Relaxed structures: Ti3Lu on amorphous ZrO2

The learned potential PET-MAD made the oxide and the electrode by melting and quenching. DFT then relaxed the atoms toward forces of 0.1 eV/Å.

A periodic stack of oxide and electrode (Lu15O84Ti44Zr42), relaxed in r2SCAN:
185
Lattice="10.5 0 0 0 10.5 0 0 0 25.089" pbc="T T T"
Zr 7.942 1.602 0.301
Zr 6.582 8.449 0.256
Zr 4.062 0.01 0.383
Zr 3.702 3.396 0.739
O 7.715 3.659 0.675
O 1.914 2.501 1.04
O 7.034 10.4 0.986
O 9.886 2.226 1.085
O 10.396 4.774 1.059
Zr 9.858 6.744 1.144
O 5.899 6.609 1.164
O 4.829 8.869 1.365
O 2.264 10.272 1.427
O 4.697 1.565 1.674
O 8.211 8.254 1.656
O 2.266 7.364 1.862
O 3.812 4.876 2.109
O 10.456 10.231 2.054
Zr 8.981 3.702 2.349
O 8.351 5.716 2.257
Zr 4.179 7.094 2.366
Zr 1.128 1.558 2.608
O 7.801 1.715 2.568
Zr 8.402 10.02 2.603
O 10.321 7.454 3.078
Zr 1.536 8.791 3.11
Zr 5.8 1.301 3.508
O 2.797 2.561 3.614
O 10.485 2.927 3.565
O 3.51 8.543 3.748
O 6.717 9.961 3.776
O 5.765 3.296 3.935
Zr 3.837 4.28 4.147
Zr 8.815 6.521 4.073
O 1.604 0.214 4.171
O 4.827 6.146 4.204
O 8.453 4.372 4.386
O 9.256 9.979 4.537
O 1.966 4.836 4.92
O 4.358 0.622 5.037
O 7.609 7.536 5.318
O 1.331 8.367 5.285
Zr 10.383 3.901 5.45
O 6.896 1.445 5.487
Zr 2.685 1.757 5.547
Zr 7.042 3.543 5.687
O 9.967 6.033 5.69
Zr 3.488 9.227 5.728
Zr 7.542 9.742 5.759
O 0.603 1.929 5.947
Zr 0.215 10.244 5.993
O 4.265 3.363 6.076
Zr 5.596 6.843 6.06
Zr 1.536 6.435 6.198
O 5.557 8.939 6.155
O 3.503 7.158 6.322
O 2.217 10.481 6.712
O 8.908 3.353 6.842
O 6.854 5.336 6.822
O 9.528 8.81 7.104
Lu 5.442 1.426 7.181
O 1.061 4.408 7.29
Lu 8.6 6.817 7.365
Lu 3.413 3.904 8.008
Lu 0.337 2.447 8.075
Ti 5.536 9 8.223
Ti 3.571 7.079 8.372
Lu 8.614 10.178 8.703
Lu 3.003 0.253 8.782
Lu 7.895 3.109 8.831
Lu 0.489 8.279 8.849
Ti 6.081 5.621 8.928
Ti 1.082 5.458 9.007
Ti 7.209 7.895 10.146
Ti 6.054 0.421 10.179
Ti 9.163 5.96 10.251
Ti 5.19 3.14 10.385
Ti 0.689 0.532 10.488
Ti 4 5.798 10.804
Ti 10.35 3.432 10.899
Ti 2.354 8.381 10.911
Ti 2.565 2.903 11.035
Ti 4.891 8.468 11.001
Ti 8.531 1.297 11.467
Ti 7.339 4.161 11.521
Lu 9.686 8.758 11.888
Lu 1.16 5.883 12.096
Lu 3.554 0.232 12.352
Ti 6.215 6.623 12.444
Ti 6.132 1.814 12.625
Ti 0.75 1.48 12.71
Ti 8.672 5.914 13
Ti 6.784 9.428 12.965
Ti 3.648 7.308 13.141
Lu 4.527 4.237 13.379
Ti 9.521 3.186 13.607
Ti 1.695 3.671 14.216
Ti 9.018 0.315 14.377
Lu 1.285 8.908 14.472
Ti 7.483 4.019 14.68
Ti 8.527 7.868 14.871
Ti 6.475 1.049 14.957
Ti 3.698 1.536 14.964
Ti 10.375 5.863 14.967
Ti 4.825 9.207 15.112
Ti 0.883 1.369 15.254
Ti 6.014 6.469 15.398
Ti 5.582 3.418 16.142
Lu 2.833 6.315 16.246
Ti 10.38 3.641 16.373
Ti 7.502 9.534 16.543
Ti 8.368 1.796 16.788
Ti 8.253 5.527 16.974
Ti 10.438 7.537 17.049
Ti 10.308 10.239 16.994
Ti 2.745 10.016 17.124
Ti 5.251 0.799 17.176
Lu 2.913 3.046 17.331
Ti 5.077 8.184 17.582
Ti 5.227 5.574 18.033
O 0.946 3.67 18.061
O 1.509 6.676 18.062
O 4.926 3.48 18.276
O 6.693 9.028 18.377
O 1.203 0.12 18.53
O 9.295 6.575 18.464
O 3.551 8.884 18.719
O 8.324 1.994 18.786
O 7.123 5.261 18.92
Zr 10.494 1.992 19.024
Zr 6.768 3.259 19.111
Zr 0.209 5.264 19.066
O 5.701 0.974 19.157
Zr 7.543 7.327 19.305
Zr 7.768 0.081 19.355
O 2.662 2.16 19.357
Zr 3.099 6.901 19.518
Zr 3.773 0.377 19.796
Zr 0.197 9.575 20.037
O 4.705 5.456 20.076
O 8.762 8.846 20.146
O 9.813 3.788 20.264
Zr 3.442 3.724 20.382
O 1.484 8.066 20.419
O 1.954 5.244 20.456
O 9.704 0.862 20.725
O 6.33 7.525 21.003
O 1.987 0.072 21.196
O 7.007 3.114 21.167
O 7.134 0.11 21.438
O 4.334 1.945 21.411
O 4.24 9.482 21.441
O 8.957 6.229 21.605
O 1.971 3.17 21.928
Zr 8.845 4.168 21.993
Zr 5.41 6.028 22.046
O 3.501 6.92 22.016
Zr 2.342 8.646 22.207
O 4.171 4.397 22.334
Zr 6.065 9.143 22.286
O 10.402 9.408 22.454
Zr 8.847 0.444 22.589
Zr 2.552 1.418 22.644
Zr 2.037 5.255 22.673
Zr 5.642 2.823 22.847
O 1.13 7.083 22.934
O 6.9 4.73 22.967
Zr 9.539 7.542 23.027
O 0.057 4.706 23.171
O 9.187 2.549 23.298
O 7.925 8.913 23.344
O 6.88 1.511 23.694
O 5.901 7.138 23.69
O 1.001 1.422 23.931
O 2.525 9.832 23.928
O 3.975 1.758 24.129
O 5.349 9.682 24.094
O 2.35 4.338 24.473
O 9.268 0.232 24.622
O 8.513 6.494 24.616
Zr 0.436 3.302 24.679
O 5.285 3.958 24.712
Zr 6.815 5.3 25.026
O 0.037 8.188 24.988
Zr 0.671 10.103 25.031

A periodic stack of oxide and electrode (Lu15O84Ti44Zr42), relaxed in r2SCAN:
185
Lattice="10.5 0 0 0 10.5 0 0 0 24.9205" pbc="T T T"
Zr 7.637 2.56 0.103
Zr 6.043 6.408 0.086
O 0.335 1.118 0.399
O 4.01 6.706 0.521
Zr 1.902 2.442 0.642
O 5.739 1.808 0.786
O 8.17 0.753 0.872
O 6.263 4.496 0.901
O 1.781 7.468 1.129
O 7.811 6.777 1.237
O 6.269 9.132 1.21
O 2.241 4.311 1.637
O 9.101 9.129 1.743
Zr 4.686 3.579 1.814
O 3.328 1.52 1.869
Zr 8.594 5.01 2.007
Zr 5.133 0.181 2.057
O 8.393 2.93 2.089
O 3.641 9.156 2.123
Zr 9.727 0.748 2.165
O 0.006 5.68 2.152
O 0.824 2.175 2.609
Zr 0.191 7.859 2.552
O 5.666 7.09 2.698
Zr 3.561 7.175 2.7
Zr 7.328 8.261 2.871
O 0.767 9.949 2.853
O 4.283 5.1 3.083
O 5.711 2.584 3.335
O 6.648 10.134 3.417
Zr 1.123 4.098 3.454
Zr 2.247 0.745 3.602
O 7.259 4.867 3.603
O 1.716 7.398 3.767
O 9.107 7.535 3.804
O 9.045 1.22 4.019
O 9.71 4.028 4.101
O 4.185 0.428 4.22
O 2.712 2.75 4.199
Zr 7.852 2.837 4.28
Zr 5.747 5.917 4.553
O 3.987 7.047 4.764
O 6.709 7.867 4.894
Zr 4.513 2.443 5.092
O 1.487 4.929 5.24
O 1.485 0.546 5.503
Zr 6.336 9.998 5.497
O 6.429 1.618 5.668
O 5.07 4.347 5.696
Zr 2.192 6.785 5.776
O 8.484 9.865 5.824
Zr 9.985 0.873 6.013
Zr 8.55 7.609 6.006
O 7.928 5.646 6.13
O 8.891 2.757 6.216
O 0.076 7.078 6.215
Lu 10.059 4.743 6.324
O 2.311 8.446 6.945
O 4.835 9.88 6.888
O 3.932 2.138 7.117
Zr 2.761 10.494 7.229
Lu 4.3 4.46 7.759
Ti 8.334 9.79 7.825
Lu 5.875 1.447 7.932
Ti 7.367 5.241 7.907
Ti 0.388 8.111 7.955
Ti 5.911 8.776 8.247
Ti 8.808 2.56 8.26
Ti 3.114 7.711 8.643
Ti 10.423 0.395 8.837
Ti 0.858 2.981 9.066
Ti 1.9 5.434 9.181
Ti 8.33 7.561 9.342
Ti 3.243 2.023 9.411
Ti 9.596 4.897 9.574
Ti 5.733 6.306 9.794
Ti 6.712 3.611 10.06
Ti 1.871 9.953 10.114
Ti 4.243 10.025 10.19
Lu 7.326 0.358 10.456
Ti 0.664 7.129 10.553
Ti 3.936 4.283 10.965
Ti 9.86 9.339 11.007
Ti 6.135 8.432 11.308
Ti 4.955 1.878 11.549
Lu 9.673 2.099 11.451
Lu 3.403 7.314 11.516
Ti 1.069 4.329 11.644
Lu 7.997 6.019 11.836
Ti 2.185 1.465 12.082
Ti 6.144 3.999 12.778
Ti 1.457 9.254 12.862
Ti 4.287 9.956 12.986
Ti 10.496 6.831 13.205
Lu 8.146 8.854 13.404
Ti 3.683 3.261 13.547
Ti 2.423 5.655 13.521
Ti 5.413 6.755 13.7
Lu 7.295 1.386 13.831
Ti 9.3 4.079 13.792
Ti 1.165 2.935 14.33
Ti 10.164 0.425 14.421
Ti 2.342 0.337 14.786
Ti 3.103 7.945 14.857
Ti 8.451 6.474 14.976
Ti 4.799 1.458 15.219
Ti 5.466 9.298 15.278
Ti 0.219 8.276 15.412
Ti 3.948 5.185 15.57
Ti 0.525 5.42 15.591
Lu 6.734 4.042 15.806
Ti 5.665 6.985 16.45
Lu 8.118 9.58 16.491
Lu 9.765 2.871 16.753
Lu 2.888 2.732 17.096
Ti 0.846 10.333 17.088
Ti 3.625 10.255 17.113
Zr 6.056 1.501 17.82
O 7.557 3.116 17.821
Lu 2.876 7.222 17.805
Lu 9.677 6.971 18.03
O 2.888 4.913 18.152
O 5.125 6.891 18.353
O 7.345 10.394 18.368
Zr 4.956 4.837 18.551
O 4.557 2.75 18.744
O 4.735 0.115 18.896
O 10.254 3.084 18.993
Zr 5.689 8.76 18.996
O 0.213 10.359 18.951
O 1.143 6.822 19.08
O 7.722 7.935 19.068
Zr 1.077 4.791 19.303
O 9.179 5.413 19.529
Zr 8.286 3.483 19.726
Zr 8.836 9.786 19.743
O 3.506 8.149 19.88
O 6.654 4.998 19.967
Zr 1.536 8.958 20.034
Zr 0.666 1.512 20.142
O 2.237 2.981 20.221
Zr 3.979 1.523 20.336
O 8.906 1.437 20.395
O 2.408 0.297 20.516
O 9.72 8.033 20.498
O 6.453 2.399 20.567
Zr 7.876 6.621 20.622
O 4.208 5.159 20.703
O 5.851 7.622 21.052
O 7.321 9.88 21.179
O 0.648 4.754 21.465
O 0.151 10.106 21.465
Zr 3.682 6.889 21.566
O 1.743 7.648 21.657
O 8.177 4.039 21.795
Zr 5.812 4.162 21.79
O 4.861 0.452 21.982
Zr 7.511 1.322 22.015
O 0.562 2.205 22.05
O 4.114 2.89 22.055
Zr 2.158 3.583 22.335
O 8.878 6.57 22.403
Zr 5.815 9.147 22.491
Zr 10.461 7.994 22.576
Zr 9.696 4.773 23.046
O 2.846 5.484 23.076
O 4.097 8.178 23.128
O 5.84 5.56 23.178
Zr 0.384 0.603 23.335
O 6.368 2.69 23.287
O 8.898 1.784 23.439
O 6.774 0.12 23.637
O 2.367 1.583 23.675
O 9.47 9.411 23.651
Zr 4.592 1.607 23.83
O 6.825 7.976 23.832
O 1.507 9.324 23.831
O 0.34 6.434 23.925
O 0.997 3.903 24.166
O 3.768 3.3 24.83
O 8.74 4.357 24.828
Zr 3.089 8.779 24.848
O 4.26 10.365 24.836
Zr 1.969 5.663 24.885
Zr 7.904 9.408 24.907

A periodic stack of oxide and electrode (Lu15O84Ti44Zr42), relaxed in r2SCAN:
185
Lattice="10.5 0 0 0 10.5 0 0 0 25.0032" pbc="T T T"
O 4.742 2.287 0.037
Zr 7.257 5.49 0.237
Zr 9.115 8.763 0.217
Zr 3.84 7.157 0.346
O 2.793 0.231 0.513
Zr 10.057 3.791 0.568
O 5.035 8.864 0.619
O 8.72 2.1 0.716
O 1.329 2.468 0.836
O 5.378 6.037 1.025
O 7.635 7.479 1.032
O 2.088 7.987 1.019
O 0.195 10.196 1.039
Zr 6.626 2.126 1.099
O 1.051 4.936 1.18
O 10.077 7.611 1.715
O 8.13 9.944 1.739
O 5.465 0.628 1.793
O 6.537 4.054 1.769
O 8.724 5.089 1.843
O 3.519 3.776 1.88
Zr 2.064 9.716 2.095
Zr 6.262 9.309 2.237
Zr 9.556 0.963 2.366
Zr 1.233 6.447 2.381
O 3.426 6.617 2.593
O 10.067 3.017 2.76
Zr 4.847 4.969 2.785
Zr 1.845 2.964 2.904
Zr 8.497 6.957 2.942
O 7.63 1.846 3.052
O 1.136 0.827 3.185
Zr 8.052 3.838 3.446
O 3.785 9.468 3.379
O 6.43 7.695 3.471
O 1.518 8.304 3.72
O 1.897 4.725 3.802
O 10.328 6.164 3.905
O 3.41 2.086 3.957
O 5.902 3.699 4.093
O 9.324 0.314 4.267
O 6.277 10.213 4.255
O 7.798 5.621 4.399
Zr 3.509 7.506 4.525
O 8.756 8.232 4.598
Zr 4.289 0.545 4.707
O 4.521 5.716 4.754
Zr 7.685 1.187 5.229
Zr 0.15 7.766 5.215
Zr 0.592 0.634 5.343
O 8.445 3.171 5.422
Zr 6.854 8.448 5.451
O 0.87 2.66 5.561
Zr 1.109 4.814 5.799
O 2.06 6.879 5.842
Zr 4.988 3.937 5.898
O 4.8 8.351 5.86
O 2.701 0.312 6.006
O 5.508 1.747 6
Zr 8.359 5.165 6.44
O 3.013 4.106 6.496
O 0.383 9.36 6.499
O 7.366 10.097 6.622
O 10.177 6.367 6.706
Ti 9.739 2.595 6.941
O 6.476 4.542 7.01
O 7.181 7.245 7.075
Lu 2.356 2.237 7.478
Ti 2.193 9.917 7.804
Lu 9.214 10.227 7.817
Ti 1.309 7.245 7.909
Lu 4.904 7.342 7.9
Lu 5.98 0.973 8.079
Ti 2.945 5.059 8.271
Lu 10.426 4.737 8.811
Ti 6.65 4.388 8.996
Lu 7.917 7.174 9.164
Ti 8.497 2.467 9.588
Ti 0.462 1.04 9.679
Ti 2.87 8.578 9.746
Ti 3.481 0.902 10.025
Ti 4.27 3.941 10.336
Ti 1.755 3.07 10.491
Ti 2.218 6.092 10.49
Lu 0.107 8.451 10.634
Lu 5.666 9.328 10.744
Ti 8.474 0.238 10.816
Ti 5.961 1.832 10.932
Ti 5.309 6.373 10.865
Ti 9.632 5.291 11.53
Ti 1.753 0.191 12.025
Ti 9.935 2.345 12.114
Ti 3.051 7.992 12.336
Lu 6.949 4.106 12.445
Ti 1.426 4.549 12.567
Lu 8.018 7.567 12.698
Lu 3.618 2.5 13.016
Ti 4.061 5.397 13.163
Ti 0.675 7.047 13.324
Lu 7.037 0.423 13.405
Ti 9.948 10.082 13.423
Ti 4.142 10.31 13.402
Ti 5.228 7.917 13.785
Ti 1.045 1.577 14.35
Lu 9.493 4.942 14.608
Ti 1.83 9.403 14.635
Ti 8.902 2.064 14.876
Ti 5.713 2.462 15.027
Ti 1.998 4.185 15.012
Ti 6.571 6.078 14.994
Ti 2.914 6.919 14.974
Ti 9.923 7.863 15.385
Ti 7.212 8.869 15.519
Ti 10.1 10.285 16.296
Ti 4.831 10.392 16.338
Ti 2.908 1.861 16.443
Ti 4.234 4.722 16.36
Ti 7.263 3.955 16.651
Ti 5.134 7.679 16.715
Ti 7.436 0.967 17.02
Lu 0.008 2.87 17.304
Lu 1.329 6.008 17.288
Ti 7.848 6.864 17.35
Ti 5.267 2.548 17.532
Ti 2.12 9.285 17.464
O 4.308 9.183 18.029
O 0.286 9.998 18.14
O 1.85 1.908 18.205
O 7.726 5.113 18.16
O 3.583 5.585 18.562
O 5.884 7.165 18.592
O 1.565 7.664 18.626
O 0.652 4.483 18.742
O 7.945 0.34 18.897
Zr 2.77 3.63 18.933
Zr 5.73 5.065 19.048
Zr 10.056 8.075 19.017
Zr 3.948 0.771 19.138
O 9.13 2.698 19.207
Zr 6.431 9.211 19.19
Zr 3.584 7.547 19.337
Zr 10.022 0.808 19.642
O 4.829 2.803 19.558
Zr 9.228 4.851 19.619
Zr 6.994 1.977 19.99
O 2.751 9.786 20.05
O 5.681 0.36 20.224
O 7.164 4.302 20.435
O 10.202 9.425 20.585
O 9.724 6.686 20.65
O 4.897 8.372 20.731
O 0.864 1.69 20.806
O 2.496 4.139 20.972
O 7.434 8.62 21.024
O 4.956 5.604 21.102
O 2.514 7.253 21.173
O 8.626 0.889 21.485
O 9.678 4.227 21.601
Zr 3.052 9.116 21.907
Zr 0.973 3.224 21.98
O 6.686 2.382 22.05
Zr 8.966 9.404 22.15
Zr 6.169 4.326 22.316
Zr 3.233 5.644 22.333
Zr 6.036 8.066 22.496
Zr 10.007 6.045 22.622
O 1.236 5.232 22.918
O 4.734 9.867 22.921
O 4.367 4.033 23.095
O 1.702 9.995 23.067
O 6.723 6.164 23.269
O 4.08 7.453 23.269
Zr 8.175 1.827 23.379
O 2.224 2.299 23.401
O 9.927 7.96 23.421
O 7.491 8.844 23.634
O 10.191 2.607 23.701
O 9.461 0.071 23.862
O 7.187 3.632 24.213
Zr 0.972 0.834 24.321
O 9.235 5.315 24.368
O 6.76 0.848 24.45
O 3.082 5.497 24.56
Zr 4.731 0.242 24.716
Zr 3.182 3.47 24.806
